Relaxed surfaces of C21Sc17Ti4Ta4 (P-1)

Miller indices refer to the conventional cell with roughly a = 5.6 Å, b = 10.3 Å, c = 10.8 Å, alpha = 84.5°, beta = 85.0°, gamma = 100.5°. A slab's termination, or an adsorbate's site, needn't be the most stable one. Unless it was free, the lattice is the bulk crystal's, which may come from another functional.

A (101) slab (42 C, 34 Sc, 8 Ta and 8 Ti atoms, net moment 5.9 μB), relaxed in r2SCAN:
92
Lattice="10.2925 0 0 1.8724 11.3991 0 0 0 25.5634" pbc="T T F"
Sc 4.883 10.531 7.445
C 2.993 9.656 7.8
C 5.785 8.697 7.89
Sc 11.432 8.747 7.913
C 2.009 6.785 8.346
Sc 6.894 6.88 8.312
Ta 3.978 7.811 8.402
Sc 10.377 5.743 8.6
C 4.886 5.862 8.624
Ti 3.035 4.877 8.706
C 8.168 4.943 8.746
C 1.106 3.871 8.993
Sc 5.986 4.019 8.975
Sc 9.385 2.936 9.159
C 3.985 2.983 9.205
C 2.998 0.03 9.514
Sc 5.016 0.99 9.588
Ta 2.044 2.051 9.611
Ti 2.92 10.445 9.638
C 10.378 0.974 9.652
Sc 10.203 11.318 9.839
C 11.109 9.374 9.999
Sc 6.085 9.38 10.082
C 8.135 10.47 10.092
C 3.955 8.401 10.373
C 7.245 7.368 10.525
Sc 1.852 7.514 10.626
Ti 9.113 8.372 10.632
Ta 8.162 5.36 10.721
C 10.1 6.441 10.812
Sc 5.19 6.437 10.883
C 6.243 4.39 11.244
Sc 0.85 4.439 11.273
C 9.095 3.46 11.398
Sc 4.2 3.377 11.461
C 2.048 2.433 11.631
C 5.258 1.431 11.822
Sc 10.176 1.521 11.84
Ti 7.187 2.531 11.897
Sc 3.193 0.438 12.048
Ta 8.073 10.887 12.018
C 8.154 0.505 12.07
C 6.104 9.941 12.465
Sc 11.109 9.876 12.459
Sc 4.041 8.788 12.64
C 9.114 8.896 12.588
Sc 7.05 7.98 12.923
C 1.977 7.873 12.975
C 4.987 6.827 13.099
Sc 10.275 6.892 13.104
C 1.065 4.865 13.493
Sc 6.025 4.931 13.515
Ta 3.018 5.882 13.546
Ti 2.031 2.838 13.666
Sc 9.335 3.848 13.723
C 3.961 3.938 13.742
C 7.17 2.936 13.933
Sc 5.018 1.992 14.103
C 10.416 1.909 14.165
Sc 8.368 0.93 14.29
C 2.976 0.979 14.32
Sc 5.901 10.331 14.68
Ta 1.057 0.009 14.842
C 11.283 10.328 14.752
Ti 1.978 8.396 14.931
Sc 9.239 9.255 14.938
C 3.846 9.4 15.039
C 7.136 8.367 15.19
C 2.956 6.298 15.471
Sc 5.006 7.388 15.481
C 10.275 7.394 15.565
Sc 11.18 5.45 15.724
C 9.133 4.395 15.912
Ti 8.171 6.323 15.925
Ta 7.174 3.318 15.952
Sc 4.202 4.38 15.975
C 6.22 5.339 16.05
C 5.233 2.386 16.358
Sc 10.126 2.433 16.404
Sc 3.233 1.35 16.589
C 8.113 1.498 16.57
C 1.05 0.426 16.818
Ti 6.183 0.492 16.857
C 6.205 10.906 16.94
Sc 11.007 11.026 16.963
Ta 7.113 8.957 17.161
C 9.082 9.983 17.217
Sc 4.197 9.888 17.251
Sc 9.952 8.021 17.65
C 5.306 8.072 17.673
C 8.098 7.112 17.763
Sc 6.208 6.237 18.118

A (1-11) slab (63 C, 51 Sc, 12 Ta and 12 Ti atoms, net moment 5 μB), relaxed in r2SCAN with the first 61 atoms held:
138
Lattice="10.854 0 0 -0.5048 11.5408 0 0 0 29.9188" pbc="T T F"
C 3.632 10.53 11.712
Sc 10.405 7.34 11.906
Sc 2.667 0.716 11.97
C 9.033 9.058 12.13
Sc 4.94 5.795 12.325
C 1.093 2.425 12.364
Sc 7.587 10.721 12.39
C 3.546 7.429 12.542
C 6.503 0.892 12.72
Sc 10.358 4.136 12.693
Sc 2.151 9.062 12.759
C 8.912 5.799 12.953
Sc 4.929 2.6 13.114
Sc 7.54 7.518 13.177
C 3.459 4.327 13.371
Sc 10.335 1.1 13.476
C 8.866 2.772 13.775
Ti 2.18 6.01 13.842
Sc 4.402 11.091 13.85
C 0.668 7.777 13.958
C 3.446 1.243 14.165
Ta 1.972 2.875 14.159
Ta 7.625 4.486 14.235
Sc 9.837 9.463 14.224
C 6.118 6.205 14.347
Ti 7.397 1.333 14.542
C 8.388 11.243 14.547
C 0.746 4.633 14.624
Sc 4.467 7.933 14.606
C 2.979 9.711 14.945
C 6.137 3.09 15.013
Sc 9.985 6.401 14.979
C 8.37 8.168 15.334
C 0.728 1.558 15.411
Sc 4.649 4.868 15.352
Ti 1.72 11.468 15.416
C 2.998 6.597 15.611
Sc 10.133 3.338 15.735
Ta 1.491 8.316 15.723
C 6.175 0.017 15.793
Ta 7.144 9.927 15.799
C 8.449 5.025 16
Sc 4.714 1.71 16.108
Ti 6.936 6.791 16.116
C 0.251 10.029 16.183
Sc 10.14 0.16 16.482
C 5.657 8.474 16.587
Sc 1.576 5.283 16.781
Sc 4.188 10.201 16.844
C 0.204 7.002 17.005
C 3.118 0.369 17.238
Sc 6.965 3.739 17.199
Sc 9.612 8.665 17.265
C 5.571 5.373 17.416
Sc 1.529 2.08 17.568
Sc 4.176 7.006 17.634
C 8.023 10.376 17.594
C 0.083 3.743 17.828
Sc 6.954 0.544 17.988
Sc 9.566 5.462 18.052
C 5.485 2.271 18.246
C 9.574 4.531 7.626
Sc 2.751 7.834 7.569
Sc 8.225 6.193 7.82
C 1.43 9.398 7.841
Sc 0.114 10.99 7.997
C 6.713 7.775 8.159
Sc 2.819 4.713 8.36
Sc 5.535 9.459 8.409
C 1.487 6.412 8.529
Sc 8.22 3.221 8.611
C 6.796 4.818 9.006
Ti 0.138 8.07 8.994
Sc 2.861 1.678 9.086
C 9.506 9.95 9.11
Ta -0.14 4.915 9.154
C 1.484 3.306 9.293
Ta 5.588 6.526 9.386
C 4.03 8.294 9.424
Sc 8.362 0.011 9.482
C 6.899 1.732 9.689
C 9.546 6.731 9.68
Ti 5.456 3.449 9.835
Sc 2.417 9.974 9.773
C 1.48 0.26 9.948
Sc 7.961 8.462 10.023
C 4.063 5.113 10.122
C 6.339 10.23 10.336
Ti 0.194 2.03 10.54
C 9.582 3.606 10.511
Sc 2.586 6.923 10.525
C 0.963 8.662 10.782
Ta 5.635 0.467 10.923
C 4.142 2.056 10.88
Sc 8.093 5.407 10.867
Ta 10.316 10.357 10.913
C 6.425 7.099 11.145
C 9.575 0.552 11.3
Sc 2.675 3.784 11.277
Ti 4.885 8.838 11.271
Sc 8.111 2.256 11.618
Sc 0.988 10.585 18.356
C 0.037 0.716 18.703
Ti 4.191 3.961 18.669
Sc 6.439 9.026 18.744
C 2.704 5.706 18.776
Ta 3.977 0.793 19.067
Sc 1.04 7.409 19.078
C 4.966 10.731 19.102
Ta 9.607 2.449 19.164
C 8.133 4.13 19.259
C 10.411 9.216 19.422
Ti 8.913 10.814 19.413
Sc 6.505 5.793 19.541
C 2.758 2.555 19.626
C 8.077 0.992 19.847
Sc 1.18 4.34 19.905
C 5.081 7.681 19.904
Sc 6.628 2.785 20.134
Ti 3.641 9.334 20.069
C 10.504 6.1 20.218
C 2.203 11.07 20.276
C 5.012 4.46 20.41
Sc 1.222 1.29 20.532
Ta 3.538 6.254 20.555
C 7.65 9.511 20.709
C 10.449 3.038 20.825
Ta 9.299 7.936 20.788
Ti 9.139 4.861 20.909
C 2.329 7.983 20.927
Sc 6.34 11.2 20.913
C 7.823 6.441 21.23
Sc 0.922 9.589 21.357
Sc 3.643 3.363 21.576
Sc 6.414 7.956 21.64
C 2.441 5.048 21.794
Sc 0.932 6.601 22.123
C 10.451 8.269 22.342

A (011) slab (42 C, 34 Sc, 8 Ta and 8 Ti atoms, net moment 3.6 μB), relaxed in r2SCAN with the first 40 atoms held:
92
Lattice="5.6648 0 0 2.5848 13.934 0 0 0 30.1234" pbc="T T F"
Ta 1.398 5.531 11.918
C 5.939 3.644 12.012
Sc 5.073 1.563 12.158
Sc 5.818 11.069 12.428
C 4.897 9.073 12.656
Sc 4 7.048 12.792
Sc 2.25 2.672 12.936
C 3.094 4.871 12.859
C 1.32 0.595 13.1
Ti 3.241 12.485 13.369
Sc 6.838 8.243 13.513
C 2.16 10.429 13.53
C 5.953 6.112 13.728
Ti 4.821 4.211 13.806
C 4.139 2.133 14.14
Sc 5.838 13.906 14.327
C 4.843 11.718 14.363
Ta 3.777 9.697 14.495
C 3.107 7.663 14.813
Sc 2.232 5.598 14.938
Sc 0.416 1.122 15.186
C 7.761 13.101 15.337
Sc 6.856 11.147 15.489
Sc 5.04 6.671 15.737
C 4.165 4.606 15.862
Ta 3.495 2.572 16.18
C 2.428 0.551 16.312
Sc 4.018 12.296 16.348
C 3.133 10.136 16.534
C 1.319 6.157 16.947
Ti 2.45 8.057 16.869
C 5.112 1.839 17.145
Sc 6.098 4.025 17.162
Ti 6.615 13.718 17.306
C 5.952 11.674 17.574
Sc 5.021 9.596 17.739
C 4.178 7.398 17.815
Sc 3.272 5.221 17.883
C 2.375 3.196 18.019
Sc 1.454 1.2 18.247
Sc 4.838 8.409 7.604
Sc 3.224 4.627 7.893
C 4.053 6.53 7.975
Sc 3.753 13.923 8.072
C 2.947 11.898 8.213
C 6.791 8.032 8.492
Ta 2.128 10.006 8.614
Sc 5.896 5.749 8.703
C 4.853 3.514 8.788
C 5.598 13.705 9.131
Ti 4.12 1.552 9.318
C 3.827 9.231 9.379
Sc 4.794 11.416 9.378
Ti 2.751 7.196 9.511
C 2.083 5.089 9.733
C 0.268 0.827 10.021
Sc 1.119 3.026 9.996
Sc 7.586 12.651 10.078
C 6.783 10.578 10.273
Sc 5.813 8.547 10.558
Sc 4.005 4.203 10.822
C 3.132 2.087 10.961
Ta 1.961 0.155 11.061
C 3.938 12.072 11.353
C 2.082 7.575 11.526
Sc 3.01 9.829 11.505
Sc 2.184 10.683 18.516
Ta 5.884 6.761 18.74
C 6.987 8.625 18.659
C 5.222 4.668 19.059
Sc 4.274 2.426 19.17
C 3.332 0.203 19.29
C 4.121 10.184 19.717
Ta 5.297 12.117 19.664
Sc 3.272 8.053 19.972
Sc 1.491 3.747 20.223
C 0.501 1.74 20.447
Sc 6.089 9.224 20.731
C 6.973 11.464 20.667
Sc 7.926 13.599 20.653
C 5.258 7.076 20.8
Ti 4.533 5.055 20.922
C 3.487 3.108 21.158
Sc 2.47 0.927 21.323
Ti 3.092 10.701 21.384
C 4.245 12.521 21.527
C 2.292 8.81 21.789
C 5.982 4.4 22.049
Ta 5.089 2.387 22.079
Sc 6.839 6.544 22.096
C 4.29 0.422 22.436
Sc 6.079 12.346 22.637

A (021) slab (63 C, 51 Sc, 12 Ta and 12 Ti atoms, net moment 7.8 μB), relaxed in r2SCAN with the first 61 atoms held:
138
Lattice="5.6648 0 0 1.2893 22.6775 0 0 0 29.5129" pbc="T T F"
Sc 4.522 15.699 11.71
C 1.133 4.487 11.773
Sc 5.543 12.673 11.766
C 2.072 1.414 12.001
C 4.406 20.854 11.984
Sc 0.936 9.7 12.203
Ta 2.199 6.432 12.339
Ti 2.735 3.427 12.446
C 0.864 14.722 12.528
Sc 3.983 0.182 12.557
C 2.869 8.452 12.734
C 1.811 11.684 12.79
C 3.816 5.414 12.996
Sc 6.362 19.954 12.967
Ti 1.945 16.709 13.078
Ta 2.481 13.704 13.185
Sc 3.744 10.436 13.32
C 2.609 18.722 13.523
C 1.563 21.96 13.54
Sc 5.823 4.437 13.814
Sc 4.802 7.463 13.758
C 3.548 15.649 13.75
Ta 1.398 1.088 14.095
Sc 3.54 20.731 14.077
C 1.079 6.391 14.28
C 5.688 9.54 14.282
C 2.074 3.143 14.458
Sc 4.542 17.718 14.463
Sc 5.56 14.728 14.614
C 3.094 0.146 14.755
Sc 1.976 8.341 14.843
Ti 1.155 11.353 14.858
C 5.428 19.813 15.025
Sc 2.988 5.278 15.138
C 6.465 16.617 15.138
C 1.837 13.421 15.252
Sc 4 2.216 15.434
Ti 6.111 21.881 15.419
C 2.882 10.41 15.522
Sc 1.705 18.506 15.662
C 3.902 7.414 15.819
Sc 2.723 15.516 15.813
C 0.288 1.017 15.995
C 4.897 4.166 15.997
Ta 4.578 9.469 16.182
Sc 3.726 12.503 16.2
Sc 1.174 3.094 16.519
Sc 5.818 6.12 16.463
C 3.717 17.586 16.526
C 5.702 11.274 16.737
C 4.657 14.512 16.754
Sc 2.232 0.121 16.956
Ta 4.784 19.53 17.092
Ti 5.32 16.525 17.199
C 2.16 5.143 17.281
Sc 0.903 13.28 17.31
C 3.107 2.105 17.543
C 5.454 21.551 17.487
Sc 1.993 10.375 17.72
C 6.401 18.513 17.749
Ti 3.241 7.13 17.831
Sc 5.598 19.456 7.516
Ta 1.065 16.205 7.7
C 4.107 1.848 7.964
C 1.649 18.107 8.015
C 6.476 21.241 8.174
Sc 3.98 6.906 8.28
C 2.647 15.255 8.263
Ta 5.509 0.68 8.58
Ti 4.934 3.561 8.577
Sc 2.554 20.093 8.707
C 5.63 5.618 8.814
C 4.757 8.785 8.916
Sc 3.604 17.129 8.976
C 0.898 2.497 9.099
Sc 4.527 14.002 9.092
C 5.59 15.974 9.359
C 4.495 19.215 9.389
Sc 0.938 7.645 9.454
Ta 5.683 10.579 9.492
Sc 1.918 4.606 9.676
C 6.253 12.631 9.672
Sc 2.919 1.661 9.813
C 1.733 9.714 10.079
Ti 5.586 20.946 10.124
C 2.846 6.722 10.182
Sc 6.405 17.957 10.164
Sc 1.732 14.84 10.331
C 3.872 3.532 10.408
C 4.846 0.335 10.498
Sc 2.641 11.766 10.644
Ti 3.502 8.774 10.652
C 1.645 19.986 10.794
Sc 4.786 5.444 10.939
C 3.586 13.774 11.121
C 2.686 17.018 11.051
Sc 5.796 2.424 11.161
C 4.635 10.58 11.253
Ta 3.321 19.031 11.497
Sc 2.433 22.091 11.488
Ta 3.796 4.133 17.922
Sc 5.031 0.886 18.025
C 3.918 9.114 18.343
C 2.896 12.381 18.267
Sc 1.74 20.547 18.441
C 4.805 6.028 18.514
Sc 2.753 17.512 18.579
Sc 4.897 11.166 18.867
Ta 3.994 14.151 18.855
C 2.601 22.63 19.01
C 3.68 19.46 19.164
Sc 1.14 5.102 19.336
Sc 5.796 8.182 19.316
C 4.647 16.242 19.343
C 5.732 13.243 19.432
Ti 2.452 1.764 19.591
Sc 4.613 21.441 19.61
C 1.247 10.351 19.779
Sc 5.596 18.326 19.846
Ti 1.807 12.358 20.011
C 3.058 3.778 20.1
C 1.962 7.033 20.11
Sc 0.895 15.277 20.056
C 4.213 0.825 20.16
Sc 2.992 8.924 20.418
Sc 3.933 5.873 20.597
C 2.717 14.158 20.571
C 6.56 20.539 20.582
C 1.843 17.275 20.722
Ta 1.544 22.629 20.742
Sc 4.988 2.862 20.808
Sc 2.539 19.281 21.106
Sc 3.51 15.996 21.235
C 4.886 7.74 21.255
C 1.157 1.712 21.374
C 5.927 4.853 21.484
Ti 0.79 6.776 21.778
Sc 1.953 3.57 21.985
